Relaxed structures from a DFT study of the aqueous cleavage of the Si-N bond of Si(OH)3-NHCH3 (a cluster model of SiCN) by HF; 3 further explicit waters

They can include metastable forms and fragments. Learned potentials proposed many of the starting structures.

The reactants' complex (1 C, 1 F, 14 H, 1 N, 6 O and 1 Si atoms, singlet), relaxed in B3LYP-D4 in a continuum of water:
24
pbc="F F F"
C 1.793 0.608 -2.238
N 0.568 0.926 -1.444
Si -0.708 -0.392 -1.331
O -1.231 -0.687 -2.839
O -1.94 0.288 -0.549
O 0.024 -1.657 -0.678
F 1.186 -1.475 1.486
O -0.831 -1.369 3.13
O -1.597 0.944 1.986
O 1.171 1.168 1.297
H 2.285 -0.266 -1.796
H 2.472 1.469 -2.211
H 1.511 0.39 -3.275
H 0.853 1.154 -0.455
H -0.73 -1.277 -3.421
H -1.86 0.548 0.417
H 0.519 -1.607 0.228
H 1.286 0.194 1.445
H -1.416 -2.117 2.94
H -0.047 -1.487 2.523
H -1.427 0.099 2.485
H -2.297 1.414 2.463
H 0.274 1.345 1.646
H 0.143 1.788 -1.81

The products' complex (1 C, 1 F, 14 H, 1 N, 6 O and 1 Si atoms, singlet), relaxed in B3LYP-D4 in a continuum of water:
24
pbc="F F F"
C 1.807 -1.171 -1.167
N 0.538 -1.613 -0.547
Si 0.633 1.169 1.946
O 2.079 1.149 2.743
O 0.943 2.115 0.65
O -0.027 -0.236 1.663
F -0.36 2.044 2.912
O -1.914 -0.482 -1.58
O -2.574 -0.483 1.033
O -0.377 1.783 -1.676
H 2.631 -1.354 -0.467
H 1.98 -1.726 -2.098
H 1.737 -0.098 -1.382
H -0.277 -1.419 -1.155
H 2.136 0.601 3.539
H 0.548 -2.619 -0.349
H 0.347 -1.089 0.373
H -2.655 -0.621 -2.188
H -2.297 -0.479 -0.661
H -0.948 0.975 -1.695
H -1.621 -0.351 1.333
H -3.049 0.306 1.331
H 0.286 1.636 -2.368
H 0.434 1.961 -0.19

An intermediate (1 C, 1 F, 14 H, 1 N, 6 O and 1 Si atoms, singlet), relaxed in B3LYP-D4 in a continuum of water:
24
pbc="F F F"
C 2.084 -0.07 0.425
N 0.846 -0.585 -0.209
Si 0.045 0.417 -1.676
O -0.099 1.715 -0.625
O -1.143 -0.764 -1.692
O 1.456 0.165 -2.523
F -0.686 1.285 -2.957
O -0.646 1.749 2.071
O -2.161 -2.35 0.407
O -0.838 -0.944 2.448
H 2.871 0.024 -0.332
H 2.415 -0.758 1.215
H 1.882 0.914 0.863
H 1.031 -1.53 -0.56
H -1.835 -1.837 -0.363
H -1.826 -0.637 -2.366
H 1.465 0.554 -3.41
H 0.143 -0.721 0.531
H -0.484 2.509 -1.026
H -1.501 2.193 2.178
H -0.775 0.043 2.389
H -1.722 -1.916 1.169
H -0.465 1.77 1.101
H -0.054 -1.228 2.942
